Relaxed structures: Fdd2 Sr3P4(110) on Pnma SrSnO3(010)

1 cell of Sr3P4(110) on 2 of SrSnO3(010), with [001] along [100]; the film is strained by +1.8% and −2.0% in the plane and +0.3% along its normal. The learned potential PET-MAD placed the film on the substrate, for up to three pairs of terminations. DFT then relaxed up to 6 Å on each side of the interface, with the rest of the substrate held and the rest of the film rigid, and the same atoms of each slab alone.

The interface (60 O, 32 P, 20 Sn and 44 Sr atoms), relaxed in r2SCAN+rVV10:
156
Lattice="0 5.7189 0 -11.4363 0 0 0 0 56" pbc="T T F"
O -11.14 0.087 7.318
O -5.422 0.087 7.318
O -8.872 2.946 7.319
O -3.154 2.946 7.319
Sr -11.343 2.667 7.494
Sr -5.625 2.667 7.494
Sr -8.663 5.524 7.494
Sr -2.945 5.524 7.494
O -7.4 1.17 9.118
O -1.682 1.17 9.118
O -6.896 4.031 9.114
O -1.177 4.031 9.114
Sn -8.567 2.846 9.332
Sn -2.849 2.846 9.332
Sn -5.727 5.705 9.331
Sn -0.009 5.705 9.331
O -10.251 1.665 9.611
O -4.533 1.665 9.611
O -9.763 4.523 9.609
O -4.045 4.523 9.609
Sr -8.599 0.162 11.389
Sr -2.881 0.162 11.389
O -8.205 2.777 11.361
O -2.487 2.777 11.361
Sr -11.413 3.024 11.388
Sr -5.695 3.024 11.388
O -6.09 5.635 11.36
O -0.372 5.635 11.36
O -10.194 1.615 13.1
O -4.476 1.615 13.1
O -9.819 4.475 13.1
O -4.101 4.475 13.1
Sn -5.718 0 13.382
Sn 0 0 13.382
Sn -8.577 2.859 13.382
Sn -2.859 2.859 13.382
O -7.335 1.244 13.664
O -1.617 1.244 13.664
O -6.96 4.103 13.664
O -1.242 4.103 13.664
O -11.056 0.071 15.403
O -5.338 0.071 15.403
Sr -5.747 2.712 15.403
Sr -0.029 2.712 15.403
O -8.958 2.93 15.403
O -3.24 2.93 15.403
Sr -8.548 5.571 15.403
Sr -2.83 5.571 15.403
O -7.335 1.244 17.141
O -1.617 1.244 17.141
O -6.96 4.103 17.141
O -1.242 4.103 17.141
Sn -5.718 0 17.423
Sn 0 0 17.423
Sn -8.577 2.859 17.423
Sn -2.859 2.859 17.423
O -10.194 1.615 17.705
O -4.476 1.615 17.705
O -9.819 4.475 17.705
O -4.101 4.475 17.705
Sr -8.606 0.148 19.443
Sr -2.888 0.148 19.443
O -8.197 2.789 19.443
O -2.479 2.789 19.443
Sr -11.407 3.007 19.443
Sr -5.689 3.007 19.443
O -6.099 5.648 19.443
O -0.38 5.648 19.443
O -10.175 1.612 21.15
O -4.466 1.6 21.121
O -9.832 4.47 21.297
O -4.085 4.481 21.254
Sn -5.7 0.009 21.469
Sn -0.02 0.022 21.452
Sn -2.857 2.841 21.459
Sn -8.555 2.864 21.458
O -1.66 1.217 21.67
O -7.286 1.256 21.658
O -6.947 4.128 21.72
O -1.245 4.087 21.761
O -11.169 0.261 23.448
Sr -5.866 2.695 23.44
Sr -2.837 5.586 23.429
Sr -8.528 0.002 23.5
O -8.742 2.674 23.482
O -3.392 2.699 23.455
Sr -11.255 2.818 23.506
O -5.349 0.185 23.575
O -1.391 4.102 24.902
O -6.971 4.159 25.024
O -9.736 4.556 25.287
Sn -2.892 2.806 25.378
Sn -0.022 5.707 25.42
O -1.764 1.158 25.461
O -7.33 1.23 25.553
Sn -8.54 2.965 25.576
Sn -5.741 5.643 25.601
O -10.17 1.658 25.73
O -4.051 4.414 25.793
O -4.404 1.549 26.279
Sr -9.036 0.437 27.513
Sr -2.932 5.641 27.523
P -0.239 4.697 27.625
P -8.044 3.442 28.286
P -6.363 4.971 28.345
Sr -5.399 2.145 28.535
P -0.378 0.642 29.006
Sr -11.285 3.332 29.931
P -4.847 4.944 30.03
P -3.18 3.472 30.135
P -10.358 0.501 30.649
Sr -2.156 0.488 31.441
Sr -7.712 4.852 31.35
P -10.794 4.861 32.375
P -7.027 2.042 32.489
Sr -10.069 1.962 33.235
Sr -4.328 3.399 33.265
P -3.41 0.586 34.2
P -1.665 1.99 34.223
P -7.335 3.425 34.203
Sr -6.648 0.552 35.105
Sr -0.931 4.84 35.108
P -9.866 0.578 36.002
P -0.157 1.985 35.986
P -5.896 3.41 36.014
Sr -8.931 3.394 36.944
Sr -3.2 1.974 36.975
P -6.236 1.994 37.698
P -2.442 4.877 38.036
Sr -11.151 0.54 38.794
Sr -5.456 4.821 38.765
P -2.722 0.566 39.733
P -10.233 3.446 39.729
P -8.488 4.849 39.752
Sr -7.754 1.981 40.637
Sr -2.034 3.411 40.634
P -1.283 0.551 41.543
P -5.253 3.437 41.531
P -6.98 4.844 41.515
Sr -4.317 0.534 42.473
Sr -10.023 4.834 42.504
P -1.622 4.854 43.227
P -9.307 1.99 43.512
Sr -0.855 1.95 44.304
Sr -6.609 3.378 44.295
P -9.594 3.434 45.191
P -5.628 0.514 45.326
P -3.922 1.984 45.307
Sr -3.024 4.837 45.95
Sr -8.937 0.604 46.19
P -8.172 3.551 47.021
P -0.74 0.622 47.12
P -2.552 1.94 47.177
Sr -5.663 2.008 47.877
Sr -11.143 3.358 47.936
P -8.496 2.183 48.7

The strained slab of Fdd2 Sr3P4(110) alone (32 P and 24 Sr atoms), relaxed in r2SCAN+rVV10:
56
Lattice="0 5.7189 0 -11.4363 0 0 0 0 35.84" pbc="T T F"
P -0.202 5.012 7.092
Sr -8.993 0.498 7.831
Sr -3.011 4.886 7.898
P -6.147 4.811 8.615
P -0.497 0.69 8.745
P -7.956 3.489 8.651
Sr -11.188 3.469 9.612
Sr -5.676 1.984 9.829
P -3.08 3.372 10.428
P -4.772 4.853 10.473
P -10.539 0.571 10.585
Sr -2.062 0.513 11.487
Sr -7.85 4.804 11.477
P -10.807 4.835 12.297
P -7.057 1.997 12.575
Sr -10.089 1.954 13.287
Sr -4.348 3.392 13.317
P -3.429 0.579 14.251
P -1.684 1.982 14.274
P -7.355 3.418 14.255
Sr -6.667 0.544 15.156
Sr -0.951 4.832 15.159
P -0.177 1.977 16.037
P -9.886 0.57 16.053
P -5.916 3.402 16.066
Sr -3.22 1.966 17.026
Sr -8.95 3.386 16.995
P -6.255 1.987 17.75
P -2.461 4.869 18.088
Sr -11.171 0.532 18.846
Sr -5.476 4.814 18.816
P -2.742 0.558 19.784
P -10.252 3.438 19.78
P -8.508 4.842 19.803
Sr -7.774 1.973 20.688
Sr -2.054 3.403 20.685
P -1.303 0.543 21.595
P -5.273 3.429 21.583
P -7 4.837 21.567
Sr -4.337 0.527 22.524
Sr -10.043 4.826 22.556
P -1.642 4.846 23.279
P -9.326 1.982 23.564
Sr -6.629 3.37 24.347
Sr -0.874 1.943 24.355
P -9.614 3.426 25.243
P -5.648 0.506 25.377
P -3.942 1.976 25.359
Sr -3.043 4.829 26.001
Sr -8.957 0.596 26.241
P -8.191 3.543 27.073
P -0.759 0.615 27.172
P -2.571 1.932 27.229
Sr -5.683 2.001 27.929
Sr -11.162 3.35 27.988
P -8.516 2.176 28.752

The interface (60 O, 32 P, 20 Sn and 44 Sr atoms), relaxed in r2SCAN+rVV10:
156
Lattice="0 5.7189 0 -11.4363 0 0 0 0 56" pbc="T T F"
O -10.223 1.623 7.075
O -4.505 1.623 7.075
O -9.791 4.479 7.088
O -4.073 4.479 7.088
Sn -8.623 2.834 7.327
Sn -2.904 2.834 7.327
Sn -11.388 5.696 7.33
Sn -5.67 5.696 7.33
O -7.27 1.301 7.529
O -1.552 1.301 7.529
O -7.022 4.16 7.529
O -1.304 4.16 7.529
O -11.073 0.06 9.325
O -5.355 0.06 9.325
Sr -5.751 2.729 9.251
Sr -0.033 2.729 9.251
O -8.938 2.912 9.323
O -3.22 2.912 9.323
Sr -8.541 5.586 9.252
Sr -2.823 5.586 9.252
O -7.344 1.233 11.046
O -1.626 1.233 11.046
O -6.952 4.094 11.042
O -1.234 4.094 11.042
Sn -5.721 0 11.337
Sn -0.003 0 11.337
Sn -8.573 2.859 11.338
Sn -2.855 2.859 11.338
O -10.194 1.615 11.613
O -4.476 1.615 11.613
O -9.819 4.475 11.613
O -4.101 4.475 11.613
Sr -8.606 0.148 13.351
Sr -2.888 0.148 13.351
O -8.197 2.789 13.351
O -2.479 2.789 13.351
Sr -11.407 3.007 13.351
Sr -5.689 3.007 13.351
O -6.099 5.648 13.351
O -0.38 5.648 13.351
O -10.194 1.615 15.089
O -4.476 1.615 15.089
O -9.819 4.475 15.089
O -4.101 4.475 15.089
Sn -5.718 0 15.371
Sn 0 0 15.371
Sn -8.577 2.859 15.371
Sn -2.859 2.859 15.371
O -7.335 1.244 15.654
O -1.617 1.244 15.654
O -6.96 4.103 15.654
O -1.242 4.103 15.654
O -11.056 0.071 17.392
O -5.338 0.071 17.392
Sr -5.747 2.712 17.392
Sr -0.029 2.712 17.392
O -8.958 2.93 17.392
O -3.24 2.93 17.392
Sr -8.548 5.571 17.392
Sr -2.83 5.571 17.392
O -7.335 1.244 19.13
O -1.617 1.244 19.13
O -6.96 4.103 19.13
O -1.242 4.103 19.13
Sn -5.718 0 19.412
Sn 0 0 19.412
Sn -8.577 2.859 19.412
Sn -2.859 2.859 19.412
O -10.194 1.615 19.694
O -4.476 1.615 19.694
O -9.819 4.475 19.694
O -4.101 4.475 19.694
Sr -8.589 0.128 21.421
Sr -2.899 0.171 21.408
O -8.162 2.802 21.422
O -2.519 2.803 21.433
Sr -5.678 3.027 21.398
Sr -0.01 3.007 21.375
O -6.077 5.64 21.446
O -0.389 5.613 21.424
O -10.178 1.613 23.025
O -4.533 1.675 23.19
O -9.829 4.415 23.23
O -4.066 4.539 23.186
Sn -11.431 0.006 23.424
Sn -8.557 2.809 23.444
Sn -2.909 2.887 23.48
Sn -5.727 5.707 23.49
O -1.651 1.284 23.643
O -7.401 1.152 23.707
O -6.939 4.045 23.721
O -1.306 4.151 23.71
Sr -11.373 2.676 25.124
Sr -2.869 5.65 25.261
O -11.072 0.239 25.366
Sr -5.787 2.635 25.368
Sr -8.658 5.484 25.395
O -5.348 0.13 25.472
O -8.803 2.807 25.534
O -3.268 2.929 25.569
P -0.35 4.139 27.581
Sr -9.122 2.609 27.942
Sr -3.185 3.379 27.967
P -8.053 5.313 28.684
P -6.314 3.888 28.76
P -0.544 2.519 29.054
Sr -5.841 1.068 29.969
Sr -0.062 5.472 30.027
P -3.249 5.426 30.484
P -4.946 3.948 30.591
P -10.624 2.612 30.854
Sr -7.984 4.044 31.617
Sr -2.228 2.625 31.689
P -10.945 4.01 32.585
P -7.176 1.122 32.758
Sr -10.208 1.169 33.48
Sr -4.467 5.45 33.51
P -3.549 2.544 34.444
P -7.474 5.424 34.448
P -1.804 1.141 34.467
Sr -6.787 2.579 35.349
Sr -1.07 4.009 35.352
P -0.296 1.146 36.23
P -10.005 2.553 36.246
P -6.035 5.439 36.258
Sr -3.339 1.156 37.219
Sr -9.07 5.456 37.188
P -6.375 1.136 37.943
P -2.58 3.973 38.281
Sr -11.29 2.591 39.039
Sr -5.595 4.028 39.009
P -2.861 2.564 39.977
P -8.627 4 39.996
P -10.372 5.404 39.973
Sr -7.893 1.15 40.881
Sr -2.173 5.438 40.878
P -1.422 2.58 41.788
P -7.119 4.005 41.76
P -5.392 5.412 41.776
Sr -4.457 2.596 42.717
Sr -10.162 4.016 42.749
P -1.761 3.996 43.472
P -9.446 1.141 43.757
Sr -0.994 1.18 44.548
Sr -6.748 5.472 44.54
P -9.733 5.416 45.436
P -4.061 1.146 45.552
P -5.767 2.617 45.57
Sr -3.163 4.013 46.194
Sr -9.076 2.527 46.435
P -8.311 5.298 47.266
P -2.691 1.191 47.422
P -0.879 2.508 47.365
Sr -5.802 1.122 48.122
Sr -11.281 5.491 48.181
P -8.635 0.947 48.945
